Relaxed structures from a DFT study of interstitial O in GaAlAs2 (P-4m2)

They can include metastable forms and reference structures, such as a clean host or a free molecule. Learned potentials proposed many of the starting structures, and made any amorphous part.

A periodic cell (Al24As48Ga24O), relaxed in r2SCAN:
97
Lattice="8.0284 0 -11.3381 4.0142 12.0426 -5.6691 8.0284 4.0142 11.3381" pbc="T T T"
Al 10.041 6.034 -14.171
Al 10.231 10.038 -14.196
As 10.03 8.049 -12.774
As 10.008 12.027 -12.77
As 14.046 12.049 -12.751
Ga 8.037 4.028 -11.342
Ga 12.035 8.032 -11.344
Ga 12.019 12.047 -11.347
As 8.025 2.018 -9.921
As 8.034 6.033 -9.924
As 12.045 6.027 -9.915
As 8.028 10.039 -9.916
As 12.035 10.039 -9.927
As 16.056 14.059 -9.909
Al 10.021 2.011 -8.497
Al 6.033 6.023 -8.504
Al 10.035 6.026 -8.507
Al 6.021 10.045 -8.506
Al 10.036 10.041 -8.507
Al 14.034 10.036 -8.507
As 6.017 4.007 -7.105
As 10.02 4.021 -7.091
As 6.045 8.034 -7.099
As 10.037 8.033 -7.097
As 14.045 8.036 -7.088
As 10.048 12.049 -7.093
As 14.028 12.043 -7.092
As 6.059 12.06 -7.104
Ga 8.014 4.014 -5.673
Ga 12.018 4.026 -5.663
Ga 4.053 8.02 -5.67
Ga 8.042 8.03 -5.664
Ga 12.035 8.027 -5.671
Ga 16.056 11.979 -5.723
Ga 8.052 12.052 -5.663
Ga 12.034 12.042 -5.649
As 16.494 14.078 -4.548
As 4.03 2.016 -4.256
As 8.025 2.009 -4.251
As 4.165 10.045 -4.28
As 4.019 6.021 -4.241
As 8.027 6.021 -4.245
As 12.034 6.032 -4.238
As 8.088 10.04 -4.247
As 12.052 10.03 -4.243
As 16.054 10.04 -4.234
As 11.994 14.044 -4.227
O 15.316 14.528 -3.308
Al 2.027 2.028 -2.841
Al 6.026 2.018 -2.832
Al 10.033 2.007 -2.839
Al 6.027 6.026 -2.825
Al 10.027 6.022 -2.827
Al 14.053 6.099 -2.846
Al 6.109 10.043 -2.823
Al 10.065 10.037 -2.814
Al 14.042 10.045 -2.822
Al 13.823 14.11 -2.61
As 14.15 4.07 -1.515
As 2.021 4.026 -1.422
As 6.04 4.019 -1.412
As 10.043 4.008 -1.42
As 6.028 8.035 -1.413
As 10.035 8.025 -1.408
As 14.034 8.055 -1.389
As 10.019 12.049 -1.407
As 14.004 12.02 -1.38
Ga 12.146 4.087 -0.152
Ga 0.048 0.024 -0.016
Ga 4.026 4.021 0.004
Ga 8.042 4.011 0.028
Ga 8.029 8.024 0.014
Ga 12.029 8.012 0.034
Ga 8.017 12.048 0.016
Ga 12.012 12.025 0.032
Ga 16.041 12.061 -0.009
As 3.994 2.016 1.429
As 8.022 6.02 1.437
As 12.032 5.98 1.427
As 8.021 10.036 1.432
As 12.04 10.023 1.444
As 12.032 14.047 1.435
Al 6.014 6.024 2.847
Al 14.045 6.004 2.827
Al 10.037 10.036 2.834
Al 10.039 14.049 2.832
Al 5.984 2.014 2.851
Al 10.018 5.993 2.857
As 10.04 8.034 4.235
As 10.065 12.04 4.244
As 5.994 4.023 4.27
As 9.9 4.094 4.393
Ga 11.998 4.009 5.664
Ga 12.042 8.036 5.661
Ga 8.034 8.053 5.653
Ga 7.938 4.077 5.778
As 8.02 6.102 7.126

A periodic cell (Al12As24Ga12O), relaxed in HSE06:
49
Lattice="-4.0142 -8.0284 -5.6691 4.0142 -8.0284 5.6691 -8.0284 4.0142 5.6691" pbc="T T T"
Al -2.006 -10.05 -2.804
Al -6.005 -6.041 -2.837
Al -1.996 -6.019 -2.819
As -1.973 -12.062 -1.405
As -6.023 -8.049 -1.428
As -2.008 -8.032 -1.415
As -6.028 -4.042 -1.409
As -1.993 -4.025 -1.396
Ga -4.022 -8.07 -0.006
Ga -8.016 -8.046 0.013
Ga -0.025 -8.015 0.046
Ga -12.027 -4.021 0.005
Ga -8.046 -4.019 -0.001
Ga -4.014 -4.034 0.004
Ga 0.004 -4.019 0.044
Ga -0.075 -11.926 0.161
As 0.023 -14.042 1.423
As -4.006 -10.096 1.383
As -4.002 -6.056 1.409
As -8.047 -6.034 1.426
As -8.036 -2.002 1.419
As -4.024 -2.047 1.444
As 0.003 -2.003 1.45
As 0.002 -6.02 1.47
As -0.059 -9.943 1.565
Al -6.015 -10.359 2.739
Al -6.024 -6 2.779
Al -6.039 -2.082 2.849
Al -2.01 -2.034 2.847
Al -2.087 -10.027 2.916
Al 2.005 -10.028 2.899
Al -2.02 -6.044 2.861
O -5.925 -9.369 4.128
As -6.016 -12.253 4.269
As -2.054 -8.017 4.309
As 2.001 -8.03 4.286
As -6.043 -4.069 4.283
As -2.016 -4.039 4.255
As -6.022 -0.121 4.286
As -6.017 -7.661 4.581
Ga 0.018 -4.067 5.649
Ga -0.011 -8.064 5.691
Ga -4.017 -4.029 5.677
Ga -3.954 -7.896 5.85
As 0.012 -6.062 7.096
As -4.021 -2.033 7.081
As -3.966 -5.927 7.238
Al -5.996 -2.028 8.529
Al -1.949 -6.166 8.564

A periodic cell (Al12As24Ga12O, charge -1, net moment 1 μB), relaxed in HSE06:
49
Lattice="-4.0142 -8.0284 -5.6691 4.0142 -8.0284 5.6691 -8.0284 4.0142 5.6691" pbc="T T T"
Al -6.096 -5.99 -2.826
As -2.069 -11.842 -1.532
As -2.054 -4.222 -1.532
As -6.017 -8.037 -1.432
As -6.048 -4.012 -1.393
As -1.994 -8.021 -1.119
Ga -0.134 -11.935 -0.052
Ga -0.108 -4.119 -0.067
Ga -4 -12.024 -0.018
Ga -8.05 -4.014 0.034
Ga -3.993 -4.037 -0.035
Ga -4.072 -8.023 0.11
Ga 0.031 -8.013 0.169
Ga -11.851 -4.022 0.252
As -0.175 -13.89 1.378
As -8.01 -6.05 1.435
As -0.172 -2.181 1.387
As -8.026 -1.983 1.437
As -4.061 -2.023 1.413
As -4.068 -10.062 1.483
As -0.005 -10.047 1.502
As -4.057 -5.985 1.485
As 0.009 -5.989 1.514
O -10.361 -4.022 1.696
Al -10.146 -5.58 2.582
Al -10.158 -2.457 2.574
Al -2.083 -2.05 2.846
Al -6.046 -2.003 2.845
Al 1.981 -10.075 2.928
Al -6.073 -10.041 2.882
Al -2.037 -10.038 2.869
Al -6.056 -6.018 2.889
Al -2.033 -6.014 2.872
Al 2 -5.983 2.929
As -6.031 -12.064 4.241
As -6.073 -8.026 4.294
As -2.031 -8.024 4.271
As 2.087 -8.034 4.324
As -6.072 -3.999 4.297
As -2.062 -4.021 4.307
As -6.049 -0.006 4.269
Ga 0.028 -8.036 5.643
Ga -4.041 -8.021 5.693
Ga -4.066 -4.02 5.723
Ga -4.016 -0.005 5.673
As -4.075 -6.033 7.137
As -0.054 -6.026 7.079
As -4.056 -1.998 7.127
Al -2.045 -6.029 8.505

A periodic cell (Al12As24Ga12O, charge -2), relaxed in HSE06:
49
Lattice="-4.0142 -8.0284 -5.6691 4.0142 -8.0284 5.6691 -8.0284 4.0142 5.6691" pbc="T T T"
Ga -3.826 -8.037 -5.391
Al -6.09 -5.995 -2.828
As -2.065 -11.844 -1.563
As -2.049 -4.219 -1.573
As -6.018 -8.038 -1.428
As -6.043 -4.011 -1.399
As -1.992 -8.017 -1.144
Ga -0.151 -11.946 -0.052
Ga -0.136 -4.108 -0.065
Ga -3.969 -4.029 -0.051
Ga -3.981 -12.03 -0.03
Ga -8.048 -4.015 0.037
Ga -4.052 -8.027 0.103
Ga 0.006 -8.016 0.175
As -0.165 -13.894 1.379
As -8.014 -6.047 1.434
As -0.164 -2.176 1.389
As -8.031 -1.985 1.432
As -4.064 -2.027 1.414
As -4.065 -10.063 1.477
As 0.006 -10.048 1.497
As -4.053 -5.984 1.472
As 0.014 -5.99 1.505
O -10.351 -4.023 1.714
Al -10.148 -5.581 2.621
Al -10.157 -2.456 2.611
Al -6.052 -2.002 2.847
Al -2.078 -2.046 2.844
Al -6.071 -10.048 2.879
Al -2.029 -10.038 2.863
Al -6.052 -6.014 2.883
Al -2.028 -6.014 2.864
Al 1.973 -10.074 2.961
Al 1.991 -5.982 2.955
As -6.037 -12.064 4.245
As -6.077 -8.027 4.288
As -2.031 -8.023 4.27
As 2.085 -8.029 4.312
As -6.081 -4 4.299
As -2.058 -4.021 4.301
As -6.06 -0.005 4.272
Ga 0.034 -8.037 5.648
Ga -4.045 -8.02 5.698
Ga -4.066 -4.022 5.724
Ga -4.021 -0.004 5.68
As -4.085 -6.031 7.141
As -0.055 -6.023 7.078
As -4.063 -2 7.128
Al -2.048 -6.028 8.508

A periodic cell (Al12As24Ga12O), relaxed in DD-RSH-CAM:
49
Lattice="-4.0142 -8.0284 -5.6691 4.0142 -8.0284 5.6691 -8.0284 4.0142 5.6691" pbc="T T T"
Al -2.005 -10.047 -2.807
Al -6.003 -6.039 -2.837
Al -1.995 -6.023 -2.817
As -1.977 -12.06 -1.416
As -6.023 -8.046 -1.433
As -2.006 -8.034 -1.416
As -6.028 -4.042 -1.413
As -1.993 -4.025 -1.404
Ga -4.022 -8.069 -0.004
Ga -8.017 -8.044 0.01
Ga -0.024 -8.015 0.048
Ga -12.023 -4.018 0.007
Ga -8.044 -4.014 0.001
Ga -4.012 -4.036 0.004
Ga 0.004 -4.018 0.043
Ga -0.078 -11.928 0.156
As 0.026 -14.04 1.43
As -4.006 -10.094 1.392
As -4 -6.057 1.416
As -8.046 -6.032 1.428
As -8.035 -1.997 1.426
As -4.025 -2.048 1.45
As 0.004 -6.016 1.477
As 0.002 -2.002 1.454
As -0.058 -9.946 1.57
Al -6.016 -10.35 2.744
Al -6.024 -6.006 2.781
Al -6.039 -2.088 2.85
Al -2.01 -2.032 2.847
Al -2.086 -10.028 2.917
Al 2.005 -10.026 2.9
Al -2.018 -6.046 2.862
O -5.935 -9.363 4.116
As -2.014 -4.038 4.247
As -6.012 -12.252 4.264
As -2.055 -8.02 4.305
As 2.003 -8.03 4.288
As -6.043 -4.075 4.282
As -6.023 -0.124 4.279
As -6.019 -7.682 4.565
Ga 0.016 -4.066 5.649
Ga -0.013 -8.065 5.693
Ga -4.014 -4.028 5.678
Ga -3.957 -7.896 5.848
As 0.014 -6.059 7.103
As -4.021 -2.028 7.088
As -3.97 -5.925 7.244
Al -5.997 -2.031 8.532
Al -1.95 -6.168 8.562

A periodic cell (Al12As24Ga12O, charge -1, net moment 1 μB), relaxed in DD-RSH-CAM:
49
Lattice="-4.0142 -8.0284 -5.6691 4.0142 -8.0284 5.6691 -8.0284 4.0142 5.6691" pbc="T T T"
Al -6.101 -5.988 -2.823
As -2.066 -11.824 -1.544
As -2.055 -4.24 -1.546
As -6.023 -8.036 -1.439
As -6.05 -4.01 -1.393
As -1.996 -8.02 -1.122
Ga -0.13 -11.928 -0.058
Ga -0.108 -4.127 -0.073
Ga -3.996 -12.019 -0.024
Ga -8.053 -4.014 0.039
Ga -3.988 -4.04 -0.037
Ga -4.08 -8.022 0.108
Ga 0.037 -8.013 0.168
Ga -11.845 -4.022 0.263
As -0.181 -13.884 1.382
As -8.013 -6.051 1.445
As -0.178 -2.186 1.389
As -8.027 -1.984 1.449
As -4.059 -2.025 1.417
As -4.067 -10.059 1.487
As -0.004 -10.045 1.514
As -4.06 -5.986 1.492
As 0.013 -5.991 1.526
O -10.366 -4.022 1.685
Al -10.153 -5.56 2.566
Al -10.163 -2.476 2.558
Al -6.043 -2.002 2.846
Al 1.982 -10.082 2.937
Al -6.072 -10.047 2.881
Al -2.04 -10.037 2.872
Al -6.058 -6.018 2.892
Al -2.034 -6.013 2.871
Al 2.003 -5.976 2.94
Al -2.085 -2.051 2.851
As -6.034 -12.069 4.237
As -6.067 -8.03 4.285
As -2.027 -8.022 4.266
As 2.102 -8.034 4.324
As -6.069 -3.998 4.291
As -2.063 -4.023 4.304
As -6.047 -0.002 4.262
Ga 0.035 -8.036 5.643
Ga -4.04 -8.024 5.694
Ga -4.066 -4.021 5.728
Ga -4.019 -0.006 5.676
As -4.08 -6.036 7.143
As -0.053 -6.022 7.079
As -4.058 -1.997 7.136
Al -2.046 -6.028 8.499

A periodic cell (Al12As24Ga12O, charge -2), relaxed in DD-RSH-CAM:
49
Lattice="-4.0142 -8.0284 -5.6691 4.0142 -8.0284 5.6691 -8.0284 4.0142 5.6691" pbc="T T T"
Ga -3.818 -8.036 -5.382
Al -6.094 -5.993 -2.825
As -2.062 -11.834 -1.57
As -2.05 -4.228 -1.581
As -6.025 -8.037 -1.435
As -6.047 -4.011 -1.399
As -1.994 -8.019 -1.147
Ga -0.144 -11.94 -0.056
Ga -0.132 -4.114 -0.07
Ga -3.97 -4.035 -0.051
Ga -3.98 -12.026 -0.033
Ga -8.052 -4.013 0.042
Ga -4.059 -8.025 0.1
Ga 0.012 -8.016 0.172
As -0.171 -13.89 1.383
As -8.017 -6.047 1.441
As -0.172 -2.179 1.391
As -8.031 -1.986 1.443
As -4.06 -2.029 1.415
As -4.064 -10.06 1.479
As 0.003 -10.045 1.507
As -4.054 -5.987 1.48
As 0.015 -5.994 1.515
O -10.354 -4.023 1.706
Al -10.152 -5.566 2.608
Al -10.162 -2.469 2.601
Al -6.048 -2.001 2.845
Al -2.082 -2.047 2.849
Al -6.068 -10.051 2.878
Al -2.034 -10.038 2.866
Al -6.055 -6.014 2.883
Al -2.029 -6.013 2.865
Al 1.977 -10.078 2.962
Al 1.994 -5.979 2.961
As -6.039 -12.066 4.24
As -6.07 -8.029 4.278
As -2.03 -8.022 4.265
As 2.094 -8.031 4.314
As -6.077 -3.999 4.29
As -2.061 -4.023 4.299
As -6.054 -0.002 4.263
Ga -4.043 -8.024 5.7
Ga 0.036 -8.036 5.65
Ga -4.067 -4.021 5.728
Ga -4.023 -0.006 5.683
As -4.084 -6.032 7.143
As -0.054 -6.019 7.081
As -4.062 -2 7.137
Al -2.048 -6.027 8.503
